Relaxed point defects in Ti2GeSi3 (C2221)

Each is one defect in a periodic cell, named by the atoms that it adds and removes. Nearby atoms may have rearranged, and its site needn't be the most stable one. Unless it was free, the lattice is the bulk crystal's, which may come from another functional.

Ir in place of one Ti atom (Ge8IrSi24Ti15), relaxed in r2SCAN:
48
Lattice="4.8428 8.3346 0 4.8428 -8.3346 0 -4.8428 0 -8.5804" pbc="T T T"
Si -1.189 -1.302 -8.575
Ti -3.625 -0.012 -8.566
Si -1.185 1.328 -8.551
Si 3.666 1.369 -8.567
Ti -1.248 4.185 -8.567
Si 1.262 5.553 -8.551
Si 1.236 -2.846 -8.527
Ge 2.479 -0.658 -6.48
Si 2.38 4.844 -6.466
Ti 2.423 -6.241 -6.427
Ge 0 -4.948 -6.435
Si 2.463 -3.49 -6.404
Ir 0 -2.083 -6.435
Ti 4.843 -2.08 -6.435
Ge -2.479 -0.658 -6.391
Si 4.843 0.734 -6.435
Si 0 0.799 -6.435
Ti 2.42 2.093 -6.443
Ge 0 3.448 -6.435
Si 3.606 -5.539 -4.252
Ti 1.216 -4.19 -4.284
Si 3.581 -2.782 -4.319
Si 6.031 -1.389 -4.258
Si 1.189 -1.302 -4.296
Ti -1.187 0.017 -4.284
Ti 3.625 -0.012 -4.305
Si 1.185 1.328 -4.32
Si 6.02 1.369 -4.303
Si 3.606 2.836 -4.265
Ti 1.248 4.185 -4.303
Si 3.607 5.488 -4.343
Si 0.011 -0.744 -2.152
Si 2.421 -4.888 -2.145
Ge 4.846 -3.444 -2.143
Ti 2.421 -2.103 -2.145
Si 4.832 -0.744 -2.138
Ge 2.421 0.719 -2.145
Ge 7.264 0.699 -2.145
Ti 0.004 2.076 -2.147
Ti 4.838 2.076 -2.143
Si 2.421 3.434 -2.145
Ge 4.84 4.891 -2.147
Ti 2.421 6.252 -2.145
Si 6.08 -5.499 -0.026
Ti 3.627 -4.19 -0.006
Si 8.498 -1.389 -0.032
Ti 6.03 0.017 -0.007
Si 6.08 2.796 -0.038

Ir in place of one Ge atom (Ge7IrSi24Ti16), relaxed in r2SCAN:
48
Lattice="4.8428 8.3346 0 4.8428 -8.3346 0 -4.8428 0 -8.5804" pbc="T T T"
Si 1.246 -2.777 -8.571
Ti -3.646 -0.015 -8.574
Si 3.686 1.376 -8.571
Ti -1.23 4.168 -8.574
Si -1.195 1.377 -8.544
Si 1.265 5.528 -8.524
Si 2.317 -3.505 -6.471
Ti 2.4 -6.229 -6.433
Ir 0 -4.907 -6.435
Ti 0 -2.09 -6.435
Ti 4.843 -2.081 -6.435
Ge -2.441 -0.705 -6.425
Ge 2.441 -0.705 -6.445
Si 0 0.708 -6.435
Si 4.843 0.849 -6.435
Ti 2.443 2.106 -6.437
Ge 0 3.472 -6.435
Si 2.526 4.829 -6.4
Si 3.597 -5.525 -4.27
Si 3.578 -2.807 -4.346
Si 1.183 -1.371 -4.267
Si 6.014 -1.383 -4.263
Ti -1.194 0.013 -4.291
Ti 3.646 -0.015 -4.297
Si 1.195 1.377 -4.327
Si 6 1.376 -4.3
Si 3.677 2.824 -4.281
Ti 1.23 4.168 -4.297
Si 3.597 5.557 -4.3
Ti 1.219 -4.162 -4.248
Ge 4.851 -3.456 -2.173
Ti 0.001 2.069 -2.174
Si 2.421 -4.931 -2.145
Ti 2.421 -2.108 -2.145
Si -0.003 -0.721 -2.145
Si 4.845 -0.721 -2.145
Ge 2.421 0.707 -2.145
Ge 7.264 0.702 -2.145
Ti 4.842 2.069 -2.117
Si 2.421 3.417 -2.145
Ge 4.835 4.879 -2.118
Ti 2.421 6.252 -2.145
Si 6.008 -5.511 -0.009
Ti 3.624 -4.162 -0.042
Si 3.66 -1.371 -0.023
Si 8.515 -1.383 -0.028
Ti 6.037 0.013 0
Si 6.088 2.81 -0.02

Ir in place of one Si atom (Ge8IrSi23Ti16), relaxed in r2SCAN:
48
Lattice="4.8428 8.3346 0 4.8428 -8.3346 0 -4.8428 0 -8.5804" pbc="T T T"
Si 1.233 -2.795 -8.552
Si -1.179 1.326 -8.562
Si 1.245 5.54 -8.552
Ti 1.193 -0.01 -8.55
Si 3.671 1.358 -8.544
Ti -2.412 2.107 -6.505
Ge -0.001 -4.854 -6.449
Si 2.423 -3.438 -6.432
Ti -0.002 -2.058 -6.435
Ge -2.445 -0.713 -6.45
Ge 2.431 -0.699 -6.422
Si -0.008 0.74 -6.428
Si 4.882 0.723 -6.443
Ti 2.421 2.099 -6.426
Ge -0.016 3.453 -6.413
Si 2.412 4.882 -6.435
Ti 0 6.241 -6.428
Ir 6.057 1.348 -4.356
Ti 1.226 -4.166 -4.287
Si 3.616 -2.796 -4.312
Si 1.178 -1.385 -4.263
Si 6.024 -1.266 -4.258
Ti -1.221 0.015 -4.285
Ti 3.658 0.008 -4.286
Si 1.177 1.383 -4.317
Si 3.675 2.757 -4.285
Ti 1.228 4.158 -4.291
Si 3.588 5.541 -4.322
Si 3.524 -5.582 -4.236
Si -0.012 -0.718 -2.151
Ge 2.424 0.718 -2.155
Ti -0.005 2.078 -2.15
Si 2.437 3.434 -2.167
Si 2.429 -4.878 -2.125
Ge 4.851 -3.469 -2.149
Ti 2.417 -2.084 -2.147
Si 4.856 -0.736 -2.127
Ge 7.225 0.724 -2.122
Ti 4.847 2.074 -2.099
Ge 4.841 4.874 -2.146
Ti 2.419 6.228 -2.148
Si 6.072 -5.536 -0.057
Ti 3.619 -4.158 0.001
Si 3.66 -1.376 -0.031
Si 8.503 -1.371 -0.024
Ti 1.197 -0.003 -0.027
Si 6.093 2.8 -0.001
Ti 3.618 4.151 -0.002
